Relaxed surfaces of In3N6W4 (P-6m2)

Miller indices refer to the conventional cell with roughly a = 2.9 Å, c = 22.6 Å. A slab's termination, or an adsorbate's site, needn't be the most stable one. Unless it was free, the lattice is the bulk crystal's, which may come from another functional.

A (0001) slab (3 In, 6 N and 4 W atoms), relaxed in r2SCAN+rVV10:
13
Lattice="2.9087 0 0 -1.4543 2.519 0 0 0 34.1808" pbc="T T F"
In 0 0 7.356
N 0 0 9.572
W 0 1.679 10.778
N 0 0 12.184
W 0 1.679 13.613
N 0 0 14.807
In 0 0 17.09
N 0 0 19.373
W 0 1.679 20.568
N 0 0 21.997
W 0 1.679 23.403
N 0 0 24.609
In 0 0 26.824

A (10-10) slab (15 In, 30 N and 20 W atoms), relaxed in r2SCAN+rVV10 with the first 26 atoms held:
65
Lattice="2.9087 0 0 0 22.5466 0 0 0 25.6556" pbc="T T F"
W 0 3.477 10.729
W 0 6.311 10.729
W 0 16.235 10.729
W 0 19.07 10.729
In 0 0 12.408
N 0 2.282 12.408
N 0 4.906 12.408
N 0 7.518 12.408
In 0 9.72 12.408
In 0 12.826 12.408
N 0 15.029 12.408
N 0 17.641 12.408
N 0 20.264 12.408
W 1.454 3.477 13.248
W 1.454 6.311 13.248
W 1.454 16.235 13.248
W 1.454 19.07 13.248
In 1.454 0 14.927
N 1.454 2.282 14.927
N 1.454 4.906 14.927
N 1.454 7.518 14.927
In 1.454 9.72 14.927
In 1.454 12.826 14.927
N 1.454 15.029 14.927
N 1.454 17.641 14.927
N 1.454 20.264 14.927
In 0 9.414 6.693
In 0 13.133 6.693
In 0 0 7.262
N 0 2.246 7.436
N 0 7.389 7.408
N 0 15.157 7.408
N 0 20.3 7.436
N 0 4.832 7.603
N 0 17.714 7.603
W 1.454 3.378 8.192
W 1.454 6.258 8.189
W 1.454 16.288 8.189
W 1.454 19.168 8.192
In 1.454 9.651 9.581
In 1.454 12.895 9.581
In 1.454 0 9.837
N 1.454 2.294 9.917
N 1.454 4.89 9.939
N 1.454 7.467 9.865
N 1.454 15.08 9.865
N 1.454 17.656 9.939
N 1.454 20.253 9.917
W 0 3.469 15.725
W 0 6.318 15.728
W 0 16.228 15.728
W 0 19.077 15.725
N 0 4.903 17.328
N 0 17.643 17.328
N 0 2.34 17.491
N 0 7.464 17.487
N 0 15.082 17.487
N 0 20.207 17.491
In 0 0 17.753
In 0 9.676 17.805
In 0 12.871 17.805
W 1.454 3.55 18.127
W 1.454 6.227 18.141
W 1.454 16.319 18.141
W 1.454 18.996 18.127

A (10-11) slab (15 In, 30 N and 20 W atoms), relaxed in r2SCAN+rVV10 with the first 24 atoms held:
65
Lattice="2.9087 0 0 1.4543 22.6868 0 0 0 27.3682" pbc="T T F"
W 2.909 18.579 11.401
N 2.909 4.316 11.497
N 2.909 6.912 11.787
In 2.909 9.101 12.032
W 1.454 2.803 12.173
In 2.909 12.187 12.377
W 1.454 5.62 12.488
N 2.909 14.376 12.621
N 2.909 16.972 12.911
N 2.909 19.58 13.203
In 2.909 21.848 13.456
W 1.454 15.482 13.59
N 1.454 1.429 13.71
W 1.454 18.299 13.905
N 1.454 4.036 14.001
N 1.454 6.632 14.291
In 1.454 8.821 14.535
W 2.909 2.523 14.677
In 1.454 11.908 14.88
W 2.909 5.34 14.991
N 1.454 14.097 15.125
N 1.454 16.693 15.415
N 1.454 19.3 15.706
In 1.454 21.568 15.96
In 2.909 13.16 6.767
N 2.909 15.1 7.651
N 2.909 17.608 8.152
N 2.909 20.198 8.273
In 2.909 22.461 8.341
W 1.454 16.125 8.573
N 1.454 1.992 8.761
W 1.454 18.989 8.893
N 1.454 4.548 9.213
In 1.454 9.242 9.16
N 1.454 7.114 9.335
W 2.909 3.03 9.639
In 1.454 12.583 9.593
W 2.909 5.902 9.97
N 1.454 14.745 10.097
N 1.454 17.284 10.46
N 1.454 19.855 10.732
In 1.454 22.143 10.898
W 2.909 15.799 11.096
N 2.909 1.732 11.226
W 2.909 15.199 16.057
N 2.909 1.154 16.221
W 2.909 18.031 16.367
N 2.909 3.762 16.472
N 2.909 6.354 16.801
W 1.454 2.247 17.132
In 2.909 8.536 17.232
W 1.454 5.072 17.454
In 2.909 11.632 17.723
N 2.909 13.86 17.685
N 2.909 16.427 17.804
N 2.909 18.958 18.244
W 1.454 15.023 18.467
W 1.454 17.686 18.747
N 1.454 0.923 18.763
In 2.909 21.254 18.771
N 1.454 3.49 18.885
N 1.454 6.013 19.348
W 2.909 2.052 19.526
W 2.909 4.707 19.848
In 1.454 8.166 19.992

A (11-23) slab (24 In, 48 N and 32 W atoms), relaxed in r2SCAN+rVV10:
104
Lattice="5.038 0 0 2.519 22.9648 0 0 0 26.056" pbc="T T F"
In 2.52 12.764 6.755
N 5.051 19.731 7.439
W 6.528 18.658 7.535
In 4.98 22.383 7.85
N 5.056 4.129 7.919
N 2.646 14.74 7.855
W 1.386 5.481 8.162
N 5.144 6.802 8.236
In 5.016 9.026 8.222
In 5.034 12.261 8.287
W 4.114 15.813 8.264
N 2.606 1.598 8.52
N 2.585 17.221 8.605
W 4.202 18.549 8.792
W 4.117 2.646 8.921
N 2.471 19.674 8.912
In 2.47 21.961 9.141
N 2.545 4.068 9.307
N 5.08 14.365 9.273
W 4.143 5.384 9.419
W 6.724 15.523 9.508
N 2.515 6.524 9.604
In 2.495 8.738 9.805
N 5.068 1.235 9.913
In 2.515 11.946 9.933
N 5.072 16.875 9.934
W 1.703 2.356 10.22
W 6.747 18.243 10.23
N 5.04 19.404 10.433
N 5.06 3.724 10.616
N 2.532 14.04 10.671
In 5.031 21.636 10.818
W 1.707 5.101 10.894
W 4.224 15.181 10.969
N 5.032 6.252 11.077
N 2.538 16.565 11.306
N 2.535 0.897 11.353
In 5.029 8.425 11.429
In 5.039 11.569 11.512
W 4.209 17.936 11.622
W 4.218 2.043 11.653
N 2.543 19.111 11.881
N 2.544 3.438 11.997
N 5.059 13.7 12.107
W 4.208 4.799 12.28
In 2.522 21.332 12.268
W 1.691 14.878 12.357
N 2.541 5.979 12.55
N 5.061 16.25 12.687
N 5.062 0.57 12.773
W 1.69 1.737 13.037
In 2.516 8.133 13.002
W 6.728 17.636 13.019
In 2.516 11.24 13.054
N 5.062 18.803 13.283
N 5.061 3.123 13.369
N 2.541 13.394 13.506
W 1.691 4.495 13.699
W 4.208 14.573 13.776
In 5.041 21.006 13.788
N 5.059 5.673 13.949
N 2.544 15.935 14.059
N 2.543 0.262 14.175
W 4.209 1.437 14.434
W 4.218 17.33 14.403
In 5.039 7.804 14.544
In 5.029 10.948 14.627
N 2.535 18.476 14.703
N 2.538 2.808 14.75
N 5.032 13.12 14.979
W 4.224 4.191 15.087
W 1.707 14.271 15.162
In 2.512 20.701 15.238
N 2.532 5.333 15.385
N 5.06 15.649 15.44
N 2.521 22.933 15.623
W 1.71 1.13 15.826
W 6.741 17.017 15.836
N 5.072 2.498 16.122
In 2.515 7.427 16.123
N 5.068 18.138 16.143
In 2.495 10.635 16.251
W 1.686 3.849 16.548
N 2.515 12.849 16.452
W 4.143 13.989 16.637
N 2.545 15.305 16.749
N 5.08 5.008 16.783
In 4.989 20.377 16.915
W 4.117 16.727 17.135
N 4.99 22.663 17.144
W 4.202 0.824 17.264
N 2.585 2.152 17.451
N 2.606 17.775 17.536
W 4.114 3.56 17.792
In 5.034 7.112 17.769
In 5.016 10.347 17.834
N 5.144 12.571 17.82
W 6.424 13.892 17.894
N 5.056 15.244 18.137
N 2.646 4.633 18.201
In 2.461 19.955 18.206
W 1.49 0.715 18.521
N 2.532 22.607 18.617
In 2.52 6.609 19.301

A (10-13) slab (15 In, 30 N and 20 W atoms), relaxed in r2SCAN+rVV10 with the first 26 atoms held:
65
Lattice="2.9087 0 0 1.4543 23.7793 0 0 0 26.374" pbc="T T F"
W 1.454 15.127 10.938
N 2.909 3.051 11.318
In 1.454 11.361 11.447
N 2.909 19.214 11.422
W 1.454 1.429 11.66
W 1.454 17.814 11.839
N 2.909 5.527 12.148
N 1.454 13.449 12.147
In 2.909 21.378 12.148
W 1.454 4.116 12.561
In 2.909 7.615 12.848
N 2.909 23.542 12.873
N 1.454 15.926 12.977
W 2.909 14.326 13.326
N 1.454 2.25 13.707
In 2.909 10.56 13.835
N 1.454 18.413 13.811
W 2.909 0.628 14.049
W 2.909 17.014 14.227
N 1.454 4.727 14.537
N 2.909 12.649 14.535
In 1.454 20.577 14.536
W 2.909 3.316 14.949
In 1.454 6.815 15.237
N 1.454 22.741 15.261
N 2.909 15.125 15.365
In 2.909 23.287 7.002
N 2.909 6.56 7.121
In 2.909 8.907 7.248
N 1.454 14.984 7.536
W 1.454 5.592 7.885
In 2.903 13.038 7.872
N 1.454 1.345 8.159
N 1.454 17.467 8.418
W 2.909 15.937 8.575
N 1.454 3.833 9.014
N 1.454 19.958 9.099
W 2.909 2.163 9.224
W 2.909 18.664 9.449
In 1.454 22.133 9.546
N 1.454 6.286 9.727
N 2.909 14.265 9.798
In 1.454 8.516 10.12
W 2.909 4.856 10.209
N 2.909 0.577 10.474
N 2.909 16.735 10.64
W 1.454 13.54 15.678
N 2.909 1.446 16.031
N 2.909 17.624 16.208
W 2.909 23.614 16.392
In 1.454 9.696 16.609
W 1.454 16.25 16.571
N 2.909 3.888 17.001
N 1.454 11.903 17.008
W 1.454 2.496 17.203
In 2.909 19.727 17.194
N 1.454 14.387 17.638
N 2.909 22.059 17.814
In 2.908 5.956 17.92
W 2.909 12.874 18.031
N 1.454 0.769 18.333
N 1.454 16.765 18.616
W 1.454 23.129 18.691
W 2.908 15.493 18.877
In 1.454 13.436 20.605

A (10-12) slab (15 In, 30 N and 20 W atoms), relaxed in r2SCAN+rVV10 with the first 23 atoms held:
65
Lattice="2.9087 0 0 0 23.1026 0 0 0 26.7545" pbc="T T F"
W 0 15.112 11.391
N 1.454 19.227 11.45
In 0 8.388 11.609
W 1.454 4.878 11.686
In 1.454 21.455 11.948
W 0 17.878 12.009
In 0 11.419 12.287
N 1.454 0.579 12.446
N 0 13.568 12.767
N 1.454 3.14 13.018
N 0 16.117 13.337
W 0 1.562 13.526
N 1.454 5.689 13.588
W 1.454 14.563 13.85
N 0 18.678 13.909
W 0 4.328 14.144
In 1.454 7.839 14.068
In 0 20.905 14.406
W 1.454 17.329 14.468
In 1.454 10.87 14.745
N 0 0.03 14.904
N 1.454 13.019 15.225
N 0 2.591 15.476
In 0 12.954 6.804
N 1.454 1.751 7.657
N 0 14.783 7.901
N 1.454 4.216 8.323
W 0 2.595 8.556
N 1.454 6.723 8.734
N 0 17.222 8.662
In 1.454 8.85 8.769
W 1.454 15.707 8.925
N 0 19.769 9.032
W 0 5.436 9.222
In 0 21.999 9.341
W 1.454 18.519 9.543
In 1.454 12.075 9.551
N 0 1.148 10.023
N 1.454 14.171 10.296
N 0 3.671 10.614
N 1.454 16.677 10.933
W 1.454 2.117 11.092
N 0 6.213 11.136
N 1.454 15.58 15.768
W 1.454 1.012 15.945
N 0 5.133 16.056
W 0 14.022 16.266
N 1.454 18.128 16.376
W 1.454 3.785 16.577
In 0 7.255 16.719
W 0 16.799 16.887
In 1.454 20.344 16.995
N 1.454 22.607 17.4
In 0 10.293 17.541
N 0 12.516 17.732
N 1.454 2.041 17.836
N 0 15.061 18.149
W 0 0.547 18.311
N 1.454 4.513 18.551
W 1.454 13.582 18.641
W 0 3.157 18.915
N 0 17.539 18.867
W 1.454 16.19 19.224
In 1.454 6.581 19.426
In 0 19.638 19.667

A (11-21) slab (24 In, 48 N and 32 W atoms), relaxed in r2SCAN+rVV10:
104
Lattice="5.038 0 0 2.519 22.5934 0 0 0 26.1507" pbc="T T F"
In 5.009 13.21 6.549
N 5.077 15.305 7.329
W 6.593 16.435 7.591
N 5.143 17.784 7.778
N 5.092 20.334 7.787
In 2.465 0.044 7.946
W 6.573 19.168 7.857
In 2.488 12.871 8.082
N 2.569 2.341 8.218
In 2.476 9.571 8.327
W 4.056 3.472 8.497
N 2.625 4.851 8.669
W 4.078 6.202 8.728
N 2.567 7.378 8.664
N 2.541 15.079 8.751
W 4.197 16.251 8.888
N 2.575 17.642 9.088
W 4.198 19.067 9.151
In 7.519 22.522 9.224
N 2.542 20.218 9.25
N 5.063 2.187 9.679
W 1.681 3.335 9.787
In 5.017 12.746 9.768
N 5.096 4.751 9.983
W 1.683 6.153 10.035
In 4.998 9.551 9.976
N 5.061 7.324 10.119
N 5.034 14.926 10.218
W 6.735 16.105 10.345
N 5.046 17.5 10.508
W 6.738 18.91 10.609
N 5.044 20.094 10.699
In 5.04 22.37 10.885
N 2.525 2.049 11.127
W 4.219 3.229 11.251
N 2.528 4.636 11.406
In 2.504 12.574 11.358
W 4.218 6.033 11.5
N 2.518 7.216 11.586
In 2.494 9.432 11.615
N 2.522 14.767 11.67
W 4.197 15.966 11.78
N 2.529 17.367 11.916
W 4.197 18.786 12.038
N 2.527 19.977 12.153
In 2.526 22.243 12.298
N 5.047 1.903 12.579
W 1.678 3.095 12.679
N 5.048 4.511 12.818
W 1.679 5.914 12.936
In 5.02 12.437 12.935
N 5.042 7.111 13.044
N 5.042 14.639 13.107
In 5.02 9.314 13.215
W 6.717 15.837 13.215
N 5.048 17.24 13.333
W 6.716 18.656 13.472
N 5.047 19.848 13.572
In 5.045 22.102 13.852
N 2.527 1.774 13.998
W 4.197 2.964 14.113
N 2.529 4.384 14.234
W 4.197 5.785 14.371
N 2.522 6.984 14.481
In 2.494 12.319 14.535
N 2.518 14.534 14.564
W 4.218 15.718 14.65
N 2.528 17.115 14.745
In 2.504 9.177 14.793
W 4.219 18.522 14.899
N 2.525 19.701 15.024
In 2.521 21.974 15.265
N 5.044 1.657 15.451
W 1.7 2.841 15.541
N 5.046 4.251 15.643
W 1.698 5.646 15.806
N 5.034 6.825 15.933
N 5.061 14.427 16.032
W 6.721 15.597 16.116
In 4.998 12.2 16.175
N 5.096 17 16.168
In 5.017 9.005 16.383
W 6.719 18.416 16.364
N 5.063 19.563 16.472
N 2.542 1.533 16.901
In 5 21.822 16.927
W 4.198 2.684 17
N 2.575 4.109 17.063
W 4.197 5.5 17.262
N 2.541 6.671 17.4
W 4.078 15.548 17.423
N 2.567 14.373 17.486
N 2.625 16.9 17.482
W 4.056 18.279 17.654
In 2.476 12.18 17.824
N 2.569 19.409 17.933
In 2.488 8.88 18.069
In 2.465 21.707 18.205
W 1.535 2.582 18.293
N 5.092 1.416 18.364
N 5.143 3.966 18.373
W 1.555 5.316 18.56
N 5.077 6.446 18.821
In 5.009 8.541 19.601

A (11-24) slab (24 In, 48 N and 32 W atoms), relaxed in r2SCAN+rVV10 with the first 39 atoms held:
104
Lattice="5.038 0 0 0 23.285 0 0 0 25.8372" pbc="T T F"
N 2.519 19.985 11.024
W 1.679 2.64 11.055
N 0 14.552 11.125
In 2.519 9.049 11.207
N 0 4.024 11.412
W 1.679 15.72 11.426
In 2.519 22.195 11.595
W 1.679 5.385 11.763
N 0 17.081 11.777
In 2.519 12.056 11.983
N 0 6.553 12.065
W 1.679 18.465 12.134
N 2.519 1.12 12.165
N 0 19.622 12.433
W 4.198 2.276 12.463
N 2.519 14.189 12.533
In 0 8.685 12.615
N 2.519 3.66 12.82
W 4.198 15.357 12.834
In 0 21.832 13.003
W 4.198 5.021 13.171
N 2.519 16.718 13.185
In 0 11.693 13.391
N 2.519 6.189 13.473
W 4.198 18.102 13.543
N 0 0.757 13.573
N 2.519 19.258 13.841
W 1.679 1.913 13.871
N 0 13.825 13.941
In 2.519 8.322 14.023
N 0 3.297 14.229
W 1.679 14.994 14.243
In 2.519 21.468 14.411
W 1.679 4.658 14.58
N 0 16.355 14.594
In 2.519 11.329 14.799
N 0 5.826 14.881
N 2.519 0.393 14.981
W 1.679 17.738 14.951
In 5.018 0.224 7.038
In 5.002 13.445 7.236
N 2.546 7.299 7.645
W 4.025 6.186 7.72
In 2.449 9.594 7.836
N 2.502 18.006 7.787
N 0.112 2.268 7.933
W 3.884 19.355 8.062
N 2.607 20.627 8.225
N 0.063 15.41 8.319
W 1.571 3.325 8.374
In 2.492 22.903 8.481
In 2.482 12.909 8.708
W 1.606 16.47 8.729
N 0.036 4.732 8.758
W 1.666 6.046 8.95
N 4.992 7.19 9.147
N 0.03 17.85 9.144
N 2.545 1.87 9.344
W 1.619 19.181 9.351
In 4.988 9.412 9.451
N 5.035 20.301 9.503
W 4.184 3.001 9.622
N 2.52 14.969 9.673
W 4.213 16.096 10.009
In 5.027 22.596 10.038
N 2.539 4.375 10.068
W 4.213 5.723 10.397
In 5.021 12.476 10.36
N 2.536 17.425 10.449
N 2.503 6.89 10.637
N 5.031 1.506 10.741
W 4.21 18.82 10.77
W 4.213 1.556 15.241
N 5.037 18.875 15.256
N 2.503 13.492 15.368
N 2.535 2.953 15.561
In 5.022 7.899 15.645
W 4.211 14.662 15.606
N 2.536 16.008 15.941
W 4.214 4.28 15.996
In 4.995 21.049 16.039
N 2.525 5.406 16.332
W 4.199 17.397 16.396
N 5.03 0.071 16.468
In 4.988 10.97 16.56
W 1.621 1.173 16.67
N 2.545 18.517 16.691
N 0.042 2.523 16.857
N 4.992 13.195 16.859
W 1.671 14.343 17.054
N 0.037 15.644 17.242
W 1.62 3.886 17.282
In 2.484 7.457 17.293
In 2.467 20.779 17.287
N 0.074 4.954 17.684
W 1.533 17.081 17.655
N 2.601 22.999 17.818
W 3.888 1.008 17.936
N 0.103 18.119 18.036
N 2.54 2.383 18.232
In 2.448 10.792 18.177
W 4.032 14.194 18.286
N 2.547 13.09 18.362
In 5.006 6.916 18.763

A (11-22) slab (24 In, 48 N and 32 W atoms), relaxed in r2SCAN+rVV10 with the first 40 atoms held:
104
Lattice="5.038 0 0 0 22.7334 0 0 0 27.3241" pbc="T T F"
In 0 21.989 11.498
In 2.519 12.163 11.697
N 0 1.519 11.79
W 1.679 2.704 11.943
N 2.519 14.347 11.979
N 0 4.121 12.126
W 4.198 15.543 12.133
W 1.679 5.515 12.306
N 2.519 16.937 12.313
N 0 6.712 12.46
W 4.198 18.355 12.496
N 2.519 19.539 12.649
In 0 8.896 12.742
In 2.519 21.803 12.941
In 0 11.976 13.14
N 2.519 1.333 13.233
W 4.198 2.518 13.386
N 0 14.161 13.421
N 2.519 3.935 13.569
W 1.679 15.357 13.576
W 4.198 5.329 13.748
N 0 16.751 13.756
N 2.519 6.526 13.903
W 1.679 18.169 13.938
N 0 19.353 14.091
In 2.519 8.71 14.185
In 0 21.617 14.383
In 2.519 11.79 14.582
N 0 1.147 14.675
W 1.679 2.332 14.828
N 2.519 13.975 14.864
N 0 3.749 15.011
W 4.198 15.171 15.018
W 1.679 5.143 15.191
N 2.519 16.565 15.198
N 0 6.34 15.345
W 4.198 17.983 15.381
N 2.519 19.167 15.534
In 0 8.524 15.627
In 2.519 21.431 15.826
In 5.006 12.999 6.75
N 0.05 15.054 7.658
W 1.556 16.184 7.966
N 0.107 17.523 8.204
W 1.539 18.906 8.34
N 0.052 20.07 8.318
In 2.486 12.632 8.439
In 4.994 22.375 8.575
N 0.051 1.936 8.897
N 2.542 14.789 9.073
W 1.54 3.061 9.213
W 4.203 15.948 9.256
N 0.108 4.439 9.43
N 0.046 6.966 9.541
In 5.016 9.165 9.489
N 2.577 17.328 9.507
W 1.561 5.786 9.551
W 4.199 18.752 9.628
N 2.542 19.898 9.775
In 2.486 22.205 9.856
In 5.023 12.383 9.997
N 2.534 1.725 10.352
W 4.193 2.874 10.491
N 5.032 14.566 10.531
N 2.571 4.285 10.74
W 1.697 15.738 10.707
W 4.195 5.691 10.852
N 0.009 17.128 10.922
N 2.534 6.856 10.997
In 2.495 9.083 11.003
W 1.697 18.535 11.077
N 0.004 19.716 11.218
N 2.523 0.97 16.106
W 4.216 2.151 16.247
In 5.014 11.604 16.321
N 0.015 13.831 16.327
N 2.528 3.558 16.402
W 1.676 14.996 16.472
W 4.216 4.949 16.617
N 0.052 16.402 16.584
N 2.513 6.12 16.793
W 1.674 17.813 16.833
N 0.015 18.961 16.972
In 2.504 8.304 17.327
N 0.023 0.789 17.549
In 5.005 21.215 17.468
W 1.68 1.934 17.697
N 0.058 3.359 17.817
In 2.497 11.521 17.836
N 2.565 13.72 17.783
W 4.08 14.9 17.773
N 2.627 16.248 17.894
W 1.684 4.739 18.068
W 4.059 17.625 18.111
N 0.023 5.898 18.251
N 2.57 18.751 18.427
In 2.475 21.045 18.749
In 5.005 8.055 18.885
N 2.571 0.616 19.006
W 4.058 1.781 18.984
N 2.626 3.164 19.12
W 4.075 4.503 19.358
N 2.569 5.633 19.666
In 2.487 7.688 20.574
